Relaxed surfaces of WGe2 (Pnma)

Miller indices refer to the conventional cell with roughly a = 6.4 Å, b = 3.5 Å, c = 8.5 Å. A slab's termination, or an adsorbate's site, needn't be the most stable one. Unless it was free, the lattice is the bulk crystal's, which may come from another functional.

A (102) slab (24 Ge and 12 W atoms), relaxed in r2SCAN:
36
Lattice="3.4661 0 0 0 15.3487 0 0 0 25.0046" pbc="T T F"
Ge 0.867 11.485 7.704
Ge 2.6 6.967 7.945
Ge 2.6 15.206 7.932
Ge 2.6 3.722 8.192
W 0.867 1.789 8.618
W 2.6 9.689 8.75
W 0.867 5.324 9.283
W 2.6 12.816 9.252
Ge 0.867 7.908 9.626
Ge 0.867 14.694 10.02
Ge 0.867 10.961 10.231
Ge 2.6 1.455 10.515
Ge 0.867 3.287 10.895
Ge 2.6 5.339 11.333
Ge 2.6 9.035 11.442
Ge 2.6 12.196 11.755
W 2.6 14.823 12.12
W 0.867 7.171 12.194
W 2.6 2.879 12.81
W 0.867 10.575 12.884
Ge 0.867 13.202 13.249
Ge 0.867 1.014 13.562
Ge 0.867 4.71 13.672
Ge 2.6 6.763 14.11
Ge 0.867 8.594 14.49
Ge 2.6 14.437 14.773
Ge 2.6 10.704 14.984
Ge 2.6 2.142 15.378
W 2.6 4.725 15.721
W 0.867 12.582 15.753
W 0.867 0.36 16.255
W 2.6 8.26 16.386
Ge 0.867 6.327 16.813
Ge 0.867 3.082 17.059
Ge 0.867 10.192 17.073
Ge 2.6 13.913 17.3

A (102) slab with CO added as an adsorbate (1 C, 48 Ge, 1 O and 24 W atoms), relaxed in r2SCAN with the first 36 atoms held:
74
Lattice="6.9321 0 0 0 15.3487 0 0 0 25.0046" pbc="T T F"
Ge 0.867 11.485 6.454
Ge 4.333 11.485 6.454
Ge 2.6 6.967 6.695
Ge 6.066 6.967 6.695
Ge 2.6 15.206 6.682
Ge 6.066 15.206 6.682
Ge 2.6 3.722 6.942
Ge 6.066 3.722 6.942
W 0.867 1.789 7.368
W 4.333 1.789 7.368
W 2.6 9.689 7.5
W 6.066 9.689 7.5
W 0.867 5.324 8.033
W 4.333 5.324 8.033
W 2.6 12.816 8.002
W 6.066 12.816 8.002
Ge 0.867 7.908 8.376
Ge 4.333 7.908 8.376
Ge 0.867 14.694 8.77
Ge 4.333 14.694 8.77
Ge 0.867 10.961 8.981
Ge 4.333 10.961 8.981
Ge 2.6 1.455 9.265
Ge 6.066 1.455 9.265
Ge 0.867 3.287 9.645
Ge 4.333 3.287 9.645
Ge 2.6 5.339 10.083
Ge 6.066 5.339 10.083
Ge 2.6 9.035 10.192
Ge 6.066 9.035 10.192
Ge 2.6 12.196 10.505
Ge 6.066 12.196 10.505
W 0.867 7.171 10.944
W 4.333 7.171 10.944
W 2.6 14.823 10.87
W 6.066 14.823 10.87
W 2.603 2.875 11.564
W 6.063 2.875 11.564
W 0.866 10.571 11.635
W 4.333 10.564 11.623
Ge 0.867 13.198 12.021
Ge 4.333 13.207 11.994
Ge 0.867 1.001 12.283
Ge 4.333 1.009 12.327
Ge 0.867 4.71 12.421
Ge 4.333 4.709 12.415
Ge 2.603 6.763 12.856
Ge 6.062 6.763 12.856
Ge 0.867 8.586 13.227
Ge 4.333 8.589 13.243
Ge 2.592 14.445 13.553
Ge 6.074 14.445 13.553
Ge 2.597 10.666 13.727
Ge 6.068 10.666 13.727
Ge 2.572 2.137 14.143
Ge 6.094 2.137 14.143
W 4.332 12.5 14.403
W 2.614 4.732 14.465
W 6.052 4.731 14.466
W 0.867 12.552 14.546
W 4.333 0.322 15.068
W 0.868 0.418 15.1
W 2.581 8.247 15.131
W 6.085 8.246 15.131
Ge 0.867 6.33 15.56
Ge 4.333 6.335 15.564
Ge 4.333 3.045 15.79
Ge 0.867 3.215 15.833
Ge 0.867 10.164 15.828
Ge 4.332 10.22 15.825
Ge 2.666 13.796 16.038
Ge 6.001 13.796 16.036
C 0.866 0.556 17.094
O 0.865 0.597 18.248

A (102) slab with CO added as an adsorbate (1 C, 48 Ge, 1 O and 24 W atoms), relaxed in r2SCAN with the first 36 atoms held:
74
Lattice="6.9321 0 0 0 15.3487 0 0 0 25.0046" pbc="T T F"
Ge 0.867 11.485 6.454
Ge 4.333 11.485 6.454
Ge 2.6 6.967 6.695
Ge 6.066 6.967 6.695
Ge 2.6 15.206 6.682
Ge 6.066 15.206 6.682
Ge 2.6 3.722 6.942
Ge 6.066 3.722 6.942
W 0.867 1.789 7.368
W 4.333 1.789 7.368
W 2.6 9.689 7.5
W 6.066 9.689 7.5
W 0.867 5.324 8.033
W 4.333 5.324 8.033
W 2.6 12.816 8.002
W 6.066 12.816 8.002
Ge 0.867 7.908 8.376
Ge 4.333 7.908 8.376
Ge 0.867 14.694 8.77
Ge 4.333 14.694 8.77
Ge 0.867 10.961 8.981
Ge 4.333 10.961 8.981
Ge 2.6 1.455 9.265
Ge 6.066 1.455 9.265
Ge 0.867 3.287 9.645
Ge 4.333 3.287 9.645
Ge 2.6 5.339 10.083
Ge 6.066 5.339 10.083
Ge 2.6 9.035 10.192
Ge 6.066 9.035 10.192
Ge 2.6 12.196 10.505
Ge 6.066 12.196 10.505
W 0.867 7.171 10.944
W 4.333 7.171 10.944
W 2.6 14.823 10.87
W 6.066 14.823 10.87
W 2.604 2.863 11.568
W 6.066 2.885 11.555
W 0.859 10.563 11.622
W 4.327 10.567 11.624
Ge 0.859 13.201 12.012
Ge 4.339 13.213 11.998
Ge 0.858 1.005 12.318
Ge 4.352 1.005 12.309
Ge 0.873 4.709 12.413
Ge 4.332 4.706 12.41
Ge 6.063 6.761 12.85
Ge 2.598 6.757 12.852
Ge 0.86 8.582 13.233
Ge 4.326 8.585 13.227
Ge 2.573 14.472 13.538
Ge 6.071 14.356 13.613
Ge 2.572 10.678 13.708
Ge 6.059 10.679 13.702
Ge 6.079 2.179 14.109
Ge 2.614 2.095 14.176
W 2.61 4.725 14.453
W 6.064 4.756 14.455
W 0.842 12.548 14.506
W 4.277 12.522 14.454
W 0.799 0.389 15.067
W 2.599 8.249 15.128
W 6.056 8.241 15.13
W 4.529 0.336 15.161
Ge 0.872 6.317 15.555
Ge 4.324 6.331 15.57
Ge 4.354 3.112 15.829
Ge 0.886 3.172 15.81
Ge 0.851 10.168 15.799
Ge 4.341 10.159 15.767
Ge 2.615 13.883 15.966
Ge 5.895 13.162 16.348
C 5.928 0.209 16.559
O 0.021 0.474 17.192
